Relaxed structures: Fm-3m NaF(100) on I4/mmm SnF4(001)

8 cells of NaF(100) on 5 of SnF4(001), with [010] along [120]; the film is strained by +0.0% and +0.0% in the plane and +0.3% along its normal. The learned potential PET-MAD placed the film on the substrate, for up to three pairs of terminations. DFT then relaxed up to 6 Å on each side of the interface, with the rest of the substrate held and the rest of the film rigid, and the same atoms of each slab alone.

The strained slab of Fm-3m NaF(100) alone (64 F and 64 Na atoms), relaxed in r2SCAN+rVV10:
128
Lattice="4.0647 8.1294 0 -8.1294 4.0647 0 0 0 30.24" pbc="T T F"
F -0.483 0.443 7.107
Na -2.514 1.458 7.123
F -4.548 2.475 7.106
Na 0.533 2.474 7.123
Na -6.58 3.491 7.123
F -1.499 3.491 7.107
Na -3.531 4.506 7.123
F 1.549 4.506 7.106
F -5.564 5.523 7.106
Na -0.483 5.522 7.122
F -2.515 6.539 7.106
Na 2.565 6.539 7.123
Na -4.547 7.555 7.119
F 0.534 7.556 7.106
Na -1.499 8.571 7.121
F -3.531 9.588 7.106
Na -0.485 0.443 9.404
F -2.516 1.46 9.407
Na -4.55 2.476 9.404
F 0.533 2.475 9.407
F -6.581 3.492 9.408
Na -1.5 3.492 9.405
F -3.532 4.508 9.408
Na 1.547 4.507 9.404
Na -5.566 5.524 9.403
F -0.484 5.524 9.407
Na -2.517 6.54 9.406
F 2.565 6.54 9.407
F -4.548 7.557 9.407
Na 0.532 7.556 9.402
F -1.499 8.573 9.407
Na -3.532 9.588 9.403
F -0.484 0.444 11.698
Na -2.518 1.458 11.698
F -4.548 2.477 11.698
Na 0.532 2.475 11.698
Na -6.58 3.493 11.698
F -1.5 3.492 11.698
Na -3.533 4.509 11.697
F 1.549 4.508 11.697
F -5.564 5.525 11.698
Na -0.483 5.523 11.699
F -2.515 6.541 11.698
Na 2.565 6.54 11.697
Na -4.548 7.557 11.698
F 0.533 7.556 11.697
Na -1.497 8.574 11.698
F -3.531 9.589 11.697
Na -0.483 0.443 13.988
F -2.515 1.459 13.988
Na -4.548 2.475 13.988
F 0.533 2.475 13.988
F -6.58 3.492 13.988
Na -1.499 3.492 13.988
F -3.531 4.508 13.988
Na 1.549 4.508 13.988
Na -5.564 5.524 13.988
F -0.483 5.524 13.988
Na -2.515 6.54 13.988
F 2.566 6.54 13.988
F -4.548 7.556 13.988
Na 0.533 7.556 13.988
F -1.499 8.572 13.988
Na -3.531 9.589 13.988
F -0.483 0.443 16.266
Na -2.515 1.459 16.266
F -4.548 2.475 16.266
Na 0.533 2.475 16.266
Na -6.58 3.492 16.266
F -1.499 3.492 16.266
Na -3.531 4.508 16.266
F 1.549 4.508 16.266
F -5.564 5.524 16.266
Na -0.483 5.524 16.266
F -2.515 6.54 16.266
Na 2.566 6.54 16.266
Na -4.548 7.556 16.266
F 0.533 7.556 16.266
Na -1.499 8.572 16.266
F -3.531 9.589 16.266
Na -0.483 0.443 18.545
F -2.515 1.459 18.545
Na -4.548 2.475 18.545
F 0.533 2.475 18.545
F -6.58 3.492 18.545
Na -1.499 3.492 18.545
F -3.531 4.508 18.545
Na 1.549 4.508 18.545
Na -5.564 5.524 18.545
F -0.483 5.524 18.545
Na -2.515 6.54 18.545
F 2.566 6.54 18.545
F -4.548 7.556 18.545
Na 0.533 7.556 18.545
F -1.499 8.572 18.545
Na -3.531 9.589 18.545
F -0.476 0.448 20.834
Na -2.509 1.463 20.84
F -4.541 2.48 20.834
Na 0.539 2.479 20.84
Na -6.574 3.495 20.84
F -1.492 3.496 20.834
Na -3.525 4.511 20.84
F 1.556 4.512 20.834
F -5.557 5.528 20.834
Na -0.477 5.527 20.84
F -2.509 6.545 20.834
Na 2.572 6.544 20.84
Na -4.542 7.56 20.84
F 0.54 7.561 20.834
Na -1.493 8.576 20.84
F -3.525 9.593 20.834
Na -0.482 0.442 23.115
Na -4.547 2.474 23.115
Na -1.498 3.49 23.115
Na 1.55 4.506 23.115
Na -5.563 5.522 23.115
Na -2.515 6.539 23.115
Na 0.534 7.555 23.115
Na -3.531 9.587 23.115
F -2.514 1.459 23.151
F 0.535 2.475 23.151
F -6.578 3.492 23.151
F -3.53 4.508 23.151
F -0.481 5.524 23.151
F 2.567 6.54 23.151
F -4.546 7.556 23.151
F -1.497 8.572 23.151
